Relaxed structures from a DFT study of the reaction O-SiH2(NEt2)* + H → O-SiH(NEt2)* + H2 (hydrogen abstraction by a radical; following O-H* + SiH2(NEt2)2 → O-SiH2(NEt2)* + HNEt2; the grafted Si is bonded to one O of the surface) on α-cristobalite SiO2(101) with 4.9 single silanols per nm²

They can include metastable forms and reference structures, such as a clean host or a free molecule. Learned potentials proposed many of the starting structures, and made any amorphous part.

A slab (C4H27NO64Si33), relaxed in r2SCAN+rVV10 with the first 40 atoms held:
129
Lattice="12.8567 0 0 -2.0524 12.6918 0 0 0 25" pbc="T T F"
H 7.08 2.814 6
H 3.353 5.987 6
H -0.375 9.16 6
H 8.755 12.333 6
H 1.73 0.184 6.474
H 10.859 3.357 6.474
H 7.132 6.53 6.474
H 3.405 9.703 6.474
O 5.86 1.102 7.332
O 2.133 4.275 7.332
O 11.262 7.448 7.332
O 7.535 10.621 7.332
Si 6.589 2.542 7.355
Si 2.862 5.715 7.355
Si -0.866 8.888 7.355
Si 8.264 12.061 7.355
Si 2.254 0.294 7.843
O 9.266 0.518 7.774
Si 11.383 3.467 7.843
O 5.539 3.691 7.774
Si 7.656 6.64 7.843
O 1.812 6.864 7.774
Si 3.929 9.813 7.843
O 10.942 10.037 7.774
O 0 2.816 7.898
O 9.129 5.989 7.898
O 5.402 9.162 7.898
O 1.675 12.335 7.898
Si 5.232 0.017 8.345
O 2.383 1.84 8.29
Si 1.505 3.19 8.345
O 11.512 5.013 8.29
Si 10.634 6.363 8.345
O 7.785 8.186 8.29
Si 6.907 9.536 8.345
O 4.058 11.358 8.29
O 7.806 2.577 8.414
O 4.078 5.75 8.414
O 0.351 8.923 8.414
O 9.48 12.096 8.414
Si 9.107 1.721 8.849
O 10.408 2.677 8.863
Si 5.376 4.888 8.854
O 6.678 5.846 8.865
Si 1.651 8.068 8.86
O 2.957 9.018 8.863
Si 10.776 11.238 8.85
O -0.775 12.189 8.866
O 5.282 0.654 9.822
O 1.533 3.827 9.826
O 10.665 7.004 9.823
O 6.899 10.164 9.834
O 5.18 4.286 10.341
O 10.531 10.67 10.342
O 8.931 1.151 10.35
O 1.465 7.543 10.38
Si 4.594 0.379 11.249
O 0.083 2.151 11.234
O 9.174 5.351 11.214
O 1.774 11.647 11.19
Si 0.871 3.567 11.269
Si 9.981 6.755 11.257
O 5.485 8.514 11.313
Si 6.265 9.934 11.298
O 3.555 1.578 11.556
O -0.142 4.777 11.61
O 8.974 7.968 11.593
O 5.257 11.145 11.657
Si 9.406 1.383 11.88
Si 5.646 4.486 11.88
Si 1.919 7.735 11.927
Si 11.053 10.856 11.862
O -0.329 10.229 12.002
O 10.868 0.759 12.148
O 7.13 3.9 12.126
O 9.532 2.951 12.247
O 5.74 6.053 12.239
O 3.386 7.117 12.175
O -1.674 12.417 12.262
O 5.737 0.414 12.396
Si 12.421 1.114 12.375
O 2.029 3.565 12.399
Si 8.669 4.31 12.356
O 11.133 6.745 12.393
Si 4.945 7.446 12.414
O 2.017 9.287 12.381
O 7.453 9.966 12.394
Si 1.183 10.676 12.358
Si 3.343 2.673 12.731
O 8.336 0.631 12.827
O 4.612 3.674 12.828
Si -0.391 5.901 12.75
O 0.861 6.918 12.846
Si 8.756 9.082 12.75
O 10.037 10.064 12.844
Si 5.037 12.297 12.769
O 1.265 11.505 13.743
O -0.194 1.8 13.837
O 8.886 5.009 13.816
O 5.168 8.029 13.911
H 3.194 0.923 14.089
O 3.025 1.879 14.12
H 0.717 1.763 14.16
H 9.789 4.968 14.159
O -0.725 5.173 14.171
H 6.079 8.199 14.186
O 8.413 8.343 14.161
O 4.85 11.619 14.221
H -0.389 4.278 14.294
H 8.703 7.429 14.261
H 1.883 11.245 14.509
H 1.043 9.03 15.002
H 3.588 9.257 15.094
H 1.892 7.666 15.722
Si 4.227 11.895 15.701
H 5.917 0.629 15.876
C 1.653 8.723 15.853
C 2.945 9.519 15.936
N 2.745 10.99 15.887
H 0.799 11.092 16.653
H 5.251 11.465 16.681
H 1.691 12.597 16.687
H 1.049 8.817 16.757
H 3.491 9.237 16.846
C 1.78 11.523 16.871
C 2.15 11.278 18.327
H 2.212 10.213 18.553
H 3.112 11.732 18.575
H 1.395 11.714 18.983

A slab (C4H26NO64Si33, net moment 1 μB), relaxed in r2SCAN+rVV10 with the first 40 atoms held:
128
Lattice="12.8567 0 0 -2.0524 12.6918 0 0 0 25" pbc="T T F"
H 7.08 2.814 6
H 3.353 5.987 6
H -0.375 9.16 6
H 8.755 12.333 6
H 1.73 0.184 6.474
H 10.859 3.357 6.474
H 7.132 6.53 6.474
H 3.405 9.703 6.474
O 5.86 1.102 7.332
O 2.133 4.275 7.332
O 11.262 7.448 7.332
O 7.535 10.621 7.332
Si 6.589 2.542 7.355
Si 2.862 5.715 7.355
Si -0.866 8.888 7.355
Si 8.264 12.061 7.355
Si 2.254 0.294 7.843
O 9.266 0.518 7.774
Si 11.383 3.467 7.843
O 5.539 3.691 7.774
Si 7.656 6.64 7.843
O 1.812 6.864 7.774
Si 3.929 9.813 7.843
O 10.942 10.037 7.774
O 0 2.816 7.898
O 9.129 5.989 7.898
O 5.402 9.162 7.898
O 1.675 12.335 7.898
Si 5.232 0.017 8.345
O 2.383 1.84 8.29
Si 1.505 3.19 8.345
O 11.512 5.013 8.29
Si 10.634 6.363 8.345
O 7.785 8.186 8.29
Si 6.907 9.536 8.345
O 4.058 11.358 8.29
O 7.806 2.577 8.414
O 4.078 5.75 8.414
O 0.351 8.923 8.414
O 9.48 12.096 8.414
Si 9.107 1.722 8.848
Si 5.376 4.884 8.849
O 10.407 2.679 8.861
O 6.674 5.848 8.864
Si 1.654 8.068 8.862
O 2.956 9.021 8.862
Si 10.776 11.239 8.85
O -0.774 12.189 8.865
O 5.283 0.672 9.812
O 1.529 3.839 9.822
O 10.668 7.014 9.819
O 6.868 10.152 9.844
O 8.944 1.15 10.349
O 5.187 4.223 10.311
O 10.527 10.678 10.343
O 1.498 7.541 10.387
Si 4.589 0.425 11.24
O 0.066 2.195 11.244
O 9.128 5.418 11.216
O 1.769 11.692 11.19
Si 0.864 3.605 11.267
Si 9.969 6.8 11.25
Si 6.254 9.993 11.329
O 5.441 8.598 11.432
O 3.543 1.623 11.531
O -0.138 4.827 11.6
O 8.987 8.039 11.568
O 5.285 11.238 11.686
Si 5.65 4.476 11.84
Si 9.419 1.433 11.871
Si 1.926 7.76 11.94
Si 11.056 10.887 11.859
O -0.328 10.26 11.996
O 7.133 3.905 12.128
O 5.739 6.063 12.077
O 10.868 0.792 12.169
O 9.567 3.012 12.177
O -1.671 12.452 12.239
Si 8.668 4.342 12.343
O 3.383 7.145 12.261
Si 1.183 10.712 12.35
O 5.73 0.491 12.382
Si 12.423 1.145 12.382
O 2.023 3.605 12.397
O 11.115 6.777 12.394
Si 4.961 7.423 12.444
O 2.017 9.321 12.36
O 7.463 10.025 12.405
Si 3.336 2.708 12.718
Si -0.401 5.942 12.746
Si 8.761 9.131 12.745
O 8.329 0.746 12.838
O 4.608 3.709 12.816
Si 5.038 12.407 12.787
O 0.844 6.967 12.853
O 10.048 10.105 12.859
O 1.291 11.522 13.744
O -0.175 1.815 13.847
O 8.895 5.005 13.816
O 5.301 7.772 13.996
H 3.213 0.955 14.085
O 3.016 1.906 14.1
O 8.406 8.364 14.139
H 0.74 1.78 14.159
H 9.799 4.951 14.155
O -0.738 5.21 14.165
H 6.236 7.893 14.216
H -0.368 4.332 14.308
H 8.816 7.505 14.288
O 4.849 11.813 14.276
H 1.863 11.115 14.491
H 2.645 8.473 15.042
H 0.297 9.393 15.013
Si 4.41 10.395 14.975
N 2.787 10.467 15.67
H 4.795 0.522 15.828
C 0.754 8.986 15.916
C 2.271 9.086 15.868
H 0.468 7.935 15.991
H 5.396 10.129 16.066
C 5.178 0.02 16.718
H 6.267 0.014 16.653
H 2.697 8.665 16.79
H 0.332 9.507 16.776
C 2.555 11.313 16.86
H 1.475 11.379 17.022
H 4.899 0.616 17.587
H 2.983 10.821 17.746

A slab (C4H26NO64Si33, net moment 1 μB), relaxed in r2SCAN+rVV10 with the first 40 atoms held:
128
Lattice="12.8567 0 0 -2.0524 12.6918 0 0 0 25" pbc="T T F"
H 7.08 2.814 6
H 3.353 5.987 6
H -0.375 9.16 6
H 8.755 12.333 6
H 1.73 0.184 6.474
H 10.859 3.357 6.474
H 7.132 6.53 6.474
H 3.405 9.703 6.474
O 5.86 1.102 7.332
O 2.133 4.275 7.332
O 11.262 7.448 7.332
O 7.535 10.621 7.332
Si 6.589 2.542 7.355
Si 2.862 5.715 7.355
Si -0.866 8.888 7.355
Si 8.264 12.061 7.355
Si 2.254 0.294 7.843
O 9.266 0.518 7.774
Si 11.383 3.467 7.843
O 5.539 3.691 7.774
Si 7.656 6.64 7.843
O 1.812 6.864 7.774
Si 3.929 9.813 7.843
O 10.942 10.037 7.774
O 0 2.816 7.898
O 9.129 5.989 7.898
O 5.402 9.162 7.898
O 1.675 12.335 7.898
Si 5.232 0.017 8.345
O 2.383 1.84 8.29
Si 1.505 3.19 8.345
O 11.512 5.013 8.29
Si 10.634 6.363 8.345
O 7.785 8.186 8.29
Si 6.907 9.536 8.345
O 4.058 11.358 8.29
O 7.806 2.577 8.414
O 4.078 5.75 8.414
O 0.351 8.923 8.414
O 9.48 12.096 8.414
Si 9.107 1.72 8.851
O 10.408 2.677 8.863
Si 5.377 4.888 8.852
O 6.678 5.847 8.864
Si 1.652 8.068 8.86
O 2.956 9.02 8.863
Si 10.776 11.238 8.85
O -0.775 12.189 8.865
O 5.273 0.654 9.823
O 1.531 3.83 9.825
O 10.665 7.006 9.822
O 6.901 10.17 9.831
O 5.183 4.279 10.336
O 10.531 10.67 10.341
O 8.933 1.151 10.352
O 1.474 7.537 10.38
O 0.083 2.16 11.24
O 9.175 5.358 11.218
O 1.765 11.662 11.209
Si 4.59 0.392 11.255
Si 0.868 3.578 11.267
Si 9.981 6.763 11.257
O 5.475 8.53 11.306
Si 6.261 9.946 11.293
O 3.557 1.595 11.567
O -0.146 4.789 11.605
O 8.974 7.977 11.589
O 5.258 11.161 11.649
Si 9.408 1.385 11.883
Si 5.652 4.494 11.872
Si 1.924 7.735 11.928
Si 11.052 10.859 11.862
O -0.332 10.231 12.005
O 7.133 3.904 12.126
O 10.871 0.764 12.154
O 9.534 2.955 12.243
O 5.753 6.064 12.209
O 3.394 7.125 12.189
O -1.673 12.421 12.257
O 5.738 0.431 12.395
Si 12.424 1.119 12.379
O 2.028 3.587 12.396
Si 8.672 4.314 12.357
O 11.134 6.759 12.392
Si 4.957 7.453 12.407
O 2.018 9.29 12.368
O 7.448 9.973 12.39
Si 1.179 10.675 12.365
Si 3.342 2.7 12.733
Si -0.392 5.91 12.749
Si 8.751 9.09 12.747
O 8.338 0.635 12.833
O 4.612 3.699 12.827
O 0.865 6.922 12.848
O 10.033 10.073 12.845
Si 5.035 12.307 12.768
O -0.186 1.799 13.842
O 8.89 5.009 13.819
O 1.252 11.492 13.758
O 5.209 8.022 13.904
H 3.233 0.985 14.149
O 3.016 1.93 14.132
H 0.728 1.773 14.158
H 9.793 4.965 14.163
O -0.734 5.182 14.166
H 6.126 8.181 14.166
O 8.401 8.35 14.155
O 4.824 11.614 14.211
H -0.38 4.296 14.303
H 8.711 7.445 14.268
H 1.847 11.255 14.534
H 3.467 9.34 14.733
H 1.918 9.062 15.518
C 2.925 9.469 15.67
Si 4.236 11.885 15.715
H 5.872 0.621 15.851
N 2.779 10.923 15.909
H 0.343 12.28 16.066
H 3.706 7.652 16.509
H 3.678 0.656 16.652
C 3.639 8.708 16.775
H 4.656 9.085 16.907
C 1.047 12.453 16.881
C 1.938 11.239 17.092
H 1.315 10.361 17.281
H 3.117 8.788 17.73
H 0.474 12.65 17.789
H 2.556 11.374 17.988

A slab (C4H26NO64Si33, net moment 1 μB), relaxed in r2SCAN+rVV10 with the first 40 atoms held:
128
Lattice="12.8567 0 0 -2.0524 12.6918 0 0 0 25" pbc="T T F"
H 7.08 2.814 6
H 3.353 5.987 6
H -0.375 9.16 6
H 8.755 12.333 6
H 1.73 0.184 6.474
H 10.859 3.357 6.474
H 7.132 6.53 6.474
H 3.405 9.703 6.474
O 5.86 1.102 7.332
O 2.133 4.275 7.332
O 11.262 7.448 7.332
O 7.535 10.621 7.332
Si 6.589 2.542 7.355
Si 2.862 5.715 7.355
Si -0.866 8.888 7.355
Si 8.264 12.061 7.355
Si 2.254 0.294 7.843
O 9.266 0.518 7.774
Si 11.383 3.467 7.843
O 5.539 3.691 7.774
Si 7.656 6.64 7.843
O 1.812 6.864 7.774
Si 3.929 9.813 7.843
O 10.942 10.037 7.774
O 0 2.816 7.898
O 9.129 5.989 7.898
O 5.402 9.162 7.898
O 1.675 12.335 7.898
Si 5.232 0.017 8.345
O 2.383 1.84 8.29
Si 1.505 3.19 8.345
O 11.512 5.013 8.29
Si 10.634 6.363 8.345
O 7.785 8.186 8.29
Si 6.907 9.536 8.345
O 4.058 11.358 8.29
O 7.806 2.577 8.414
O 4.078 5.75 8.414
O 0.351 8.923 8.414
O 9.48 12.096 8.414
Si 9.108 1.722 8.848
Si 5.376 4.884 8.848
O 10.407 2.679 8.861
O 6.674 5.848 8.864
Si 1.653 8.067 8.86
O 2.956 9.021 8.863
Si 10.777 11.239 8.851
O -0.774 12.19 8.865
O 5.277 0.673 9.813
O 1.531 3.843 9.819
O 10.67 7.018 9.817
O 6.865 10.149 9.846
O 8.948 1.153 10.35
O 5.189 4.223 10.309
O 10.54 10.679 10.347
O 1.491 7.525 10.378
Si 4.591 0.435 11.247
O 0.075 2.198 11.244
O 9.125 5.43 11.214
Si 9.97 6.809 11.248
O 1.773 11.701 11.209
Si 0.865 3.611 11.264
Si 6.255 10.005 11.335
O 3.546 1.634 11.542
O 5.436 8.613 11.452
O -0.143 4.829 11.595
O 8.991 8.05 11.565
O 5.298 11.261 11.686
Si 5.659 4.482 11.835
Si 9.427 1.445 11.869
Si 1.927 7.745 11.927
Si 11.065 10.891 11.865
O -0.318 10.268 12.016
O 7.139 3.907 12.126
O 5.756 6.072 12.061
O 10.874 0.801 12.17
O 9.578 3.025 12.166
O 3.384 7.124 12.238
O -1.666 12.457 12.243
Si 8.673 4.349 12.339
O 2.029 9.306 12.333
O 5.738 0.511 12.382
Si 12.43 1.151 12.384
O 2.026 3.623 12.393
O 11.115 6.783 12.392
Si 4.956 7.418 12.438
O 7.467 10.035 12.407
Si 1.202 10.7 12.357
Si 3.338 2.729 12.719
Si -0.404 5.942 12.743
Si 8.765 9.138 12.745
O 8.335 0.77 12.842
O 4.612 3.727 12.815
Si 5.046 12.43 12.79
O 0.846 6.963 12.851
O 10.053 10.11 12.861
O -0.167 1.824 13.847
O 8.898 5.008 13.814
O 1.338 11.475 13.768
O 5.269 7.734 14.005
H 3.256 1.013 14.146
O 3.006 1.949 14.111
O 8.407 8.367 14.137
H 0.749 1.793 14.157
H 9.802 4.957 14.153
O -0.743 5.208 14.16
H 6.201 7.856 14.238
H -0.374 4.329 14.302
H 8.822 7.51 14.286
O 4.849 11.832 14.279
H 1.929 11.076 14.489
Si 4.485 10.32 14.819
H 2.55 8.437 14.978
H 0.315 9.531 15.245
N 2.941 10.376 15.655
H 5.556 9.961 15.796
H 4.503 0.431 15.949
C 2.335 9.04 15.866
C 0.834 9.089 16.096
H 0.451 8.077 16.24
H 1.037 12.202 16.487
H 2.824 8.537 16.711
C 2.066 12.469 16.733
C 2.938 11.234 16.871
H 0.583 9.67 16.986
H 3.964 11.546 17.102
H 4.115 0.345 17.665
H 2.611 10.624 17.719

A slab (C4H26NO64Si33, net moment 1 μB), relaxed in r2SCAN+rVV10 with the first 40 atoms held:
128
Lattice="12.8567 0 0 -2.0524 12.6918 0 0 0 25" pbc="T T F"
H 7.08 2.814 6
H 3.353 5.987 6
H -0.375 9.16 6
H 8.755 12.333 6
H 1.73 0.184 6.474
H 10.859 3.357 6.474
H 7.132 6.53 6.474
H 3.405 9.703 6.474
O 5.86 1.102 7.332
O 2.133 4.275 7.332
O 11.262 7.448 7.332
O 7.535 10.621 7.332
Si 6.589 2.542 7.355
Si 2.862 5.715 7.355
Si -0.866 8.888 7.355
Si 8.264 12.061 7.355
Si 2.254 0.294 7.843
O 9.266 0.518 7.774
Si 11.383 3.467 7.843
O 5.539 3.691 7.774
Si 7.656 6.64 7.843
O 1.812 6.864 7.774
Si 3.929 9.813 7.843
O 10.942 10.037 7.774
O 0 2.816 7.898
O 9.129 5.989 7.898
O 5.402 9.162 7.898
O 1.675 12.335 7.898
Si 5.232 0.017 8.345
O 2.383 1.84 8.29
Si 1.505 3.19 8.345
O 11.512 5.013 8.29
Si 10.634 6.363 8.345
O 7.785 8.186 8.29
Si 6.907 9.536 8.345
O 4.058 11.358 8.29
O 7.806 2.577 8.414
O 4.078 5.75 8.414
O 0.351 8.923 8.414
O 9.48 12.096 8.414
Si 9.107 1.721 8.85
O 10.408 2.677 8.863
Si 5.376 4.889 8.854
O 6.678 5.846 8.865
Si 1.651 8.069 8.86
O 2.956 9.019 8.863
Si 10.776 11.238 8.851
O -0.775 12.189 8.865
O 5.281 0.654 9.822
O 1.532 3.828 9.826
O 10.664 7.004 9.824
O 6.902 10.165 9.833
O 5.18 4.287 10.341
O 10.534 10.67 10.342
O 8.93 1.151 10.351
O 1.466 7.543 10.38
Si 4.592 0.382 11.25
O 0.08 2.154 11.234
O 9.172 5.352 11.216
O 1.769 11.651 11.191
Si 0.868 3.57 11.268
Si 9.98 6.756 11.257
O 5.483 8.516 11.309
Si 6.263 9.935 11.295
O 3.556 1.582 11.557
O -0.144 4.78 11.609
O 8.973 7.97 11.593
O 5.256 11.147 11.648
Si 9.404 1.382 11.882
Si 5.645 4.489 11.88
Si 1.919 7.737 11.927
Si 11.052 10.858 11.863
O -0.33 10.232 12.01
O 7.128 3.902 12.127
O 10.867 0.76 12.15
O 9.529 2.95 12.248
O 5.74 6.056 12.238
O 3.386 7.119 12.176
O -1.675 12.42 12.261
O 5.735 0.413 12.396
Si 12.42 1.116 12.376
O 2.027 3.568 12.398
Si 8.668 4.311 12.358
O 11.132 6.748 12.394
Si 4.945 7.449 12.413
O 2.017 9.289 12.379
O 7.449 9.967 12.393
Si 1.183 10.679 12.36
Si 3.34 2.678 12.732
Si -0.392 5.903 12.75
O 8.334 0.628 12.827
O 4.609 3.679 12.829
O 0.86 6.92 12.845
Si 8.753 9.084 12.75
O 10.034 10.068 12.844
Si 5.035 12.296 12.764
O 1.272 11.507 13.745
O -0.194 1.803 13.837
O 8.885 5.009 13.818
O 5.17 8.036 13.908
H 3.199 0.931 14.098
O 3.018 1.885 14.12
H 0.718 1.766 14.159
H 9.787 4.965 14.163
O -0.726 5.176 14.171
H 6.081 8.201 14.185
O 8.409 8.347 14.161
O 4.848 11.599 14.21
H -0.388 4.282 14.295
H 8.704 7.435 14.266
H 1.89 11.243 14.51
H 0.961 9.072 14.991
H 3.513 9.195 15.069
H 1.752 7.67 15.703
Si 4.272 11.809 15.723
C 1.561 8.736 15.838
C 2.887 9.473 15.919
N 2.749 10.955 15.888
H 5.304 11.243 16.642
H 0.965 8.853 16.745
H 0.807 11.142 16.654
H 1.78 12.597 16.722
H 3.428 9.159 16.821
C 1.809 11.516 16.883
C 2.162 11.22 18.333
H 2.166 10.149 18.538
H 3.147 11.617 18.59
H 1.43 11.682 18.998

A slab (C4H26NO64Si33, net moment 1 μB), relaxed in r2SCAN+rVV10 with the first 40 atoms held:
128
Lattice="12.8567 0 0 -2.0524 12.6918 0 0 0 25" pbc="T T F"
H 7.08 2.814 6
H 3.353 5.987 6
H -0.375 9.16 6
H 8.755 12.333 6
H 1.73 0.184 6.474
H 10.859 3.357 6.474
H 7.132 6.53 6.474
H 3.405 9.703 6.474
O 5.86 1.102 7.332
O 2.133 4.275 7.332
O 11.262 7.448 7.332
O 7.535 10.621 7.332
Si 6.589 2.542 7.355
Si 2.862 5.715 7.355
Si -0.866 8.888 7.355
Si 8.264 12.061 7.355
Si 2.254 0.294 7.843
O 9.266 0.518 7.774
Si 11.383 3.467 7.843
O 5.539 3.691 7.774
Si 7.656 6.64 7.843
O 1.812 6.864 7.774
Si 3.929 9.813 7.843
O 10.942 10.037 7.774
O 0 2.816 7.898
O 9.129 5.989 7.898
O 5.402 9.162 7.898
O 1.675 12.335 7.898
Si 5.232 0.017 8.345
O 2.383 1.84 8.29
Si 1.505 3.19 8.345
O 11.512 5.013 8.29
Si 10.634 6.363 8.345
O 7.785 8.186 8.29
Si 6.907 9.536 8.345
O 4.058 11.358 8.29
O 7.806 2.577 8.414
O 4.078 5.75 8.414
O 0.351 8.923 8.414
O 9.48 12.096 8.414
Si 9.107 1.721 8.85
O 10.408 2.677 8.863
Si 5.376 4.888 8.853
O 6.678 5.847 8.865
Si 1.651 8.068 8.859
O 2.956 9.019 8.863
Si 10.776 11.238 8.851
O -0.774 12.189 8.866
O 5.273 0.654 9.822
O 1.534 3.832 9.824
O 10.668 7.005 9.823
O 6.896 10.168 9.833
O 5.182 4.28 10.338
O 10.535 10.669 10.342
O 8.933 1.152 10.351
O 1.469 7.537 10.378
O 0.098 2.149 11.234
O 9.18 5.35 11.213
O 1.779 11.653 11.217
Si 4.597 0.387 11.257
Si 0.873 3.572 11.266
Si 9.985 6.755 11.256
O 5.485 8.518 11.311
Si 6.267 9.936 11.3
O 3.558 1.584 11.573
O -0.148 4.774 11.607
O 8.977 7.967 11.592
O 5.262 11.143 11.674
Si 9.417 1.383 11.879
Si 5.655 4.486 11.873
Si 1.926 7.725 11.924
Si 11.059 10.853 11.862
O -0.323 10.225 12.003
O 10.88 0.76 12.142
O 7.138 3.895 12.12
O 9.541 2.951 12.246
O 5.756 6.054 12.221
O 3.395 7.108 12.172
O -1.666 12.414 12.263
O 5.752 0.431 12.389
Si 12.433 1.113 12.374
O 2.035 3.584 12.393
Si 8.676 4.308 12.354
O 11.137 6.748 12.393
Si 4.954 7.441 12.407
O 2.025 9.277 12.376
O 7.458 9.964 12.392
Si 1.188 10.664 12.367
Si 3.344 2.693 12.736
Si -0.39 5.898 12.749
O 8.352 0.629 12.831
O 4.62 3.685 12.829
O 0.868 6.909 12.843
Si 8.76 9.08 12.75
O 10.043 10.062 12.844
Si 5.044 12.307 12.775
O -0.184 1.801 13.835
O 8.888 5.008 13.814
O 1.264 11.471 13.768
O 5.185 8.013 13.906
O 3.004 1.925 14.133
H 3.244 0.987 14.16
H 0.729 1.768 14.156
H 9.789 4.962 14.163
O -0.727 5.173 14.17
H 6.096 8.18 14.18
O 8.416 8.341 14.16
O 4.825 11.652 14.237
H -0.386 4.28 14.298
H 8.709 7.428 14.261
H 1.863 11.202 14.527
H 1.228 8.931 14.997
H 3.747 9.332 15.089
H 5.541 0.723 15.554
H 2.169 7.607 15.674
Si 4.124 12.064 15.662
C 1.859 8.64 15.837
C 3.096 9.517 15.943
N 2.79 10.966 15.95
H 1.251 8.665 16.743
H 0.857 10.951 16.749
H 3.665 9.243 16.84
H 1.698 12.481 16.868
C 1.828 11.401 16.98
C 2.231 11.074 18.411
H 2.301 9.999 18.576
H 3.198 11.518 18.655
H 1.488 11.469 19.106
